Relaxed structures from a DFT study of interstitial Au in AuAl2 (Fm-3m)

They can include metastable forms and reference structures, such as a clean host or a free molecule. Learned potentials proposed many of the starting structures, and made any amorphous part.

A periodic cell (Al64Au33), relaxed in r2SCAN:
97
Lattice="0 12.0242 0 0 0 12.0242 12.0242 0 0" pbc="T T T"
Au 3.005 3.006 0.005
Au 3.005 9.018 0.007
Au 9.017 9.018 0.005
Al 7.446 1.434 1.435
Al 10.59 1.434 1.434
Al 7.446 4.577 1.434
Al 10.589 4.578 1.435
Al 1.508 1.487 1.487
Al 4.503 1.487 1.487
Al 1.508 4.524 1.487
Al 4.503 4.524 1.487
Al 1.507 7.519 1.51
Al 4.503 7.519 1.51
Al 7.498 7.52 1.487
Al 10.536 7.521 1.486
Al 1.507 10.516 1.51
Al 4.503 10.516 1.51
Al 7.499 10.515 1.487
Al 10.536 10.515 1.487
Au 3.005 0.006 3.006
Au 0.045 3.006 3.006
Au 5.966 3.006 3.006
Au 9.019 3.005 3.006
Au 3.005 6.006 3.006
Au 9.018 6.058 3.005
Au 6.017 9.018 3.005
Au 12.017 9.018 3.005
Au 9.017 11.978 3.005
Al 1.508 1.487 4.525
Al 4.503 1.487 4.524
Al 1.508 4.525 4.525
Al 4.503 4.524 4.524
Al 1.507 7.519 4.502
Al 4.504 7.519 4.502
Al 7.498 7.52 4.524
Al 10.536 7.521 4.524
Al 1.507 10.516 4.502
Al 4.503 10.516 4.502
Al 7.498 10.515 4.524
Al 10.536 10.515 4.524
Al 7.447 1.434 4.578
Al 10.589 1.434 4.578
Al 7.447 4.577 4.578
Al 10.589 4.578 4.577
Au 3.005 3.006 6.006
Au 0.029 6.042 6.041
Au 5.982 6.041 6.042
Au 3.005 9.018 6.005
Au 9.017 9.018 6.005
Au 0.029 11.994 6.041
Au 5.982 11.994 6.041
Au 9.018 3.006 6.058
Al 1.507 1.51 7.519
Al 4.503 1.51 7.519
Al 7.498 1.487 7.52
Al 10.536 1.487 7.52
Al 1.507 4.502 7.519
Al 4.504 4.502 7.519
Al 7.498 4.524 7.521
Al 10.536 4.525 7.52
Al 1.517 7.53 7.53
Al 4.493 7.53 7.53
Al 7.521 7.52 7.519
Al 10.513 7.52 7.519
Al 1.517 10.505 7.53
Al 4.493 10.505 7.53
Al 7.521 10.516 7.519
Al 10.513 10.516 7.519
Au 3.005 0.007 9.018
Au 9.017 0.005 9.017
Au 6.017 3.006 9.018
Au 12.018 3.006 9.018
Au 3.005 6.005 9.018
Au 9.017 6.006 9.018
Au 6.018 9.018 9.018
Au 12.016 9.018 9.018
Al 1.507 1.51 10.516
Al 4.503 1.51 10.516
Al 7.499 1.487 10.515
Al 10.536 1.487 10.515
Al 1.507 4.502 10.516
Al 4.503 4.502 10.516
Al 7.499 4.524 10.515
Al 10.536 4.524 10.515
Al 1.517 7.53 10.505
Al 4.493 7.53 10.505
Al 7.521 7.519 10.516
Al 10.513 7.519 10.516
Al 1.517 10.505 10.505
Al 4.493 10.506 10.506
Al 7.521 10.516 10.516
Al 10.513 10.516 10.516
Au 9.018 3.005 11.978
Au 0.029 6.042 11.994
Au 5.982 6.041 11.994
Au 0.029 11.994 11.994
Au 5.982 11.995 11.994

A periodic cell (Al64Au33), relaxed in r2SCAN:
97
Lattice="0 12.0242 0 0 0 12.0242 12.0242 0 0" pbc="T T T"
Al 8.985 0.033 0.032
Au 11.986 0.007 0.007
Au 3.019 2.994 0.009
Au 6.024 5.998 0.009
Au 9.01 9.056 0.007
Al 1.515 1.505 1.505
Al 4.599 1.5 1.5
Au 7.484 1.532 1.533
Al 7.517 4.418 1.5
Al 1.51 4.513 1.497
Al 4.489 4.528 1.499
Al 10.541 4.538 1.504
Al 1.51 7.508 1.497
Al 4.504 7.508 1.497
Al 7.512 7.503 1.505
Al 10.518 7.506 1.506
Al 1.511 10.524 1.505
Al 4.479 10.501 1.504
Al 10.55 1.599 1.599
Al 10.615 10.426 1.571
Al 7.418 10.493 1.599
Au 3.019 0.009 2.994
Au 0.023 3.033 3.033
Au 2.996 6.022 3.007
Au 9.008 5.998 2.994
Au 0.04 8.978 3.035
Au 5.985 8.995 3.032
Au 5.91 3.108 3.108
Au 9.126 11.916 3.085
Al 7.517 1.5 4.418
Al 1.51 1.497 4.514
Al 4.489 1.499 4.528
Al 10.541 1.504 4.538
Al 1.507 4.521 4.521
Al 7.518 4.528 4.528
Al 10.514 4.514 4.514
Al 1.516 7.502 4.531
Al 4.497 7.51 4.521
Al 7.52 7.508 4.514
Al 10.511 7.499 4.511
Al 1.518 10.531 4.511
Al 4.503 10.528 4.514
Al 7.514 10.501 4.538
Al 4.465 4.552 4.552
Al 10.571 10.471 4.562
Au 6.024 0.009 5.998
Au 2.996 3.007 6.022
Au 9.008 2.994 5.998
Au 6.011 6.022 6.022
Au 12.019 6.013 6.013
Au 3.005 9.023 6.013
Au 9.02 9.011 6.025
Au 0.006 12.021 6.025
Al 1.51 1.497 7.508
Al 4.504 1.497 7.508
Al 7.512 1.505 7.503
Al 10.518 1.505 7.506
Al 1.516 4.531 7.502
Al 4.497 4.521 7.51
Al 7.52 4.514 7.508
Al 10.511 4.511 7.5
Al 1.51 7.507 7.507
Al 4.486 7.502 7.502
Al 7.521 7.508 7.508
Al 10.524 7.511 7.511
Al 1.506 10.518 7.511
Al 4.507 10.531 7.499
Al 7.512 10.524 7.506
Al 10.518 10.523 7.518
Au 0.04 3.035 8.978
Au 5.985 3.032 8.995
Au 3.004 6.013 9.023
Au 9.02 6.025 9.011
Au 0.021 8.996 8.996
Au 5.982 8.977 8.978
Au 2.993 12.021 9.011
Au 9.01 0.007 9.057
Al 10.615 1.571 10.427
Al 7.446 10.426 10.427
Al 1.511 1.505 10.524
Al 4.479 1.504 10.501
Al 7.418 1.599 10.492
Al 1.518 4.511 10.531
Al 4.503 4.514 10.528
Al 7.514 4.538 10.501
Al 10.571 4.562 10.471
Al 1.506 7.511 10.518
Al 4.507 7.499 10.531
Al 7.512 7.506 10.524
Al 10.518 7.517 10.523
Al 1.5 10.523 10.523
Al 4.455 10.47 10.47
Al 10.589 10.452 10.452
Au 9.126 3.085 11.916
Au 5.931 11.915 11.915
Au 0.006 6.025 12.022
Au 2.993 9.011 12.021
